Relaxed surfaces of SrNd2O4 (Pnma)

Miller indices refer to the conventional cell with roughly a = 10.2 Å, b = 3.6 Å, c = 12.2 Å. A slab's termination, or an adsorbate's site, needn't be the most stable one. Unless it was free, the lattice is the bulk crystal's, which may come from another functional.

A (001) slab (8 Nd, 16 O and 4 Sr atoms), relaxed in r2SCAN with the first 12 atoms held:
28
Lattice="3.5948 0 0 0 10.1017 0 0 0 26.9317" pbc="T T F"
O 2.696 5.689 11.433
Nd 0.899 4.044 11.704
Nd 2.696 0.64 11.846
Sr 0.899 7.491 12.22
O 2.696 2.775 12.733
O 0.899 10.004 13.036
O 0.899 4.953 13.896
O 2.696 7.826 14.198
Sr 0.899 2.44 14.711
Nd 2.696 5.691 15.086
Nd 0.899 9.095 15.228
O 2.696 0.639 15.498
O 2.696 0.468 8.003
O 0.899 7.287 8.329
Sr 2.696 2.619 8.835
Nd 0.899 9.496 8.84
Nd 2.696 6.223 9.182
O 0.899 4.405 9.257
O 0.899 1.6 10.384
O 2.696 8.631 10.535
O 2.696 3.58 16.397
O 0.899 6.651 16.547
Nd 2.696 1.172 17.749
O 0.899 9.456 17.674
Nd 0.899 4.445 18.092
Sr 2.696 7.67 18.097
O 0.899 2.236 18.603
O 2.696 5.519 18.929

A (100) slab (16 Nd, 32 O and 8 Sr atoms), relaxed in r2SCAN:
56
Lattice="3.5948 0 0 0 12.2723 0 0 0 35.8945" pbc="T T F"
Sr 0.899 4.211 7.921
O 2.696 2.486 8.056
O 2.696 5.894 8.768
Nd 0.899 1.351 9.3
Nd 0.899 7.51 9.563
O 0.899 11.367 9.609
O 0.899 3.548 10.283
O 2.696 8.643 10.268
O 2.696 1.082 10.963
Nd 2.696 4.703 11.026
Nd 2.696 10.924 10.969
O 0.899 6.389 11.524
O 0.899 9.927 12.462
Sr 0.899 1.766 12.784
Sr 2.696 8.027 12.831
O 2.696 3.892 13.159
O 2.696 0.206 13.976
Nd 0.899 4.762 14.527
Nd 0.899 10.853 14.586
O 0.899 7.125 14.65
O 2.696 9.627 15.342
O 0.899 2.598 15.362
Nd 2.696 1.397 16.107
O 2.696 5.105 16.13
Nd 2.696 7.478 16.289
O 0.899 12.059 16.776
O 0.899 8.417 17.606
Sr 2.696 10.463 17.896
Sr 0.899 4.327 17.999
O 2.696 2.281 18.288
O 2.696 5.923 19.118
Nd 0.899 1.342 19.605
Nd 0.899 7.533 19.787
O 0.899 11.241 19.764
O 2.696 8.734 20.533
O 0.899 3.491 20.553
O 2.696 0.988 21.244
Nd 2.696 4.716 21.308
Nd 2.696 10.898 21.368
O 0.899 6.342 21.918
O 0.899 10.028 22.735
Sr 0.899 1.891 23.064
Sr 2.696 7.902 23.11
O 2.696 3.791 23.432
O 2.696 0.253 24.371
Nd 0.899 4.787 24.926
O 0.899 7.218 24.931
Nd 0.899 10.839 24.869
O 0.899 2.507 25.627
O 2.696 9.684 25.612
Nd 2.696 1.374 26.331
O 2.696 5.231 26.286
Nd 2.696 7.488 26.595
O 0.899 12.031 27.126
O 0.899 8.622 27.839
Sr 2.696 10.347 27.974
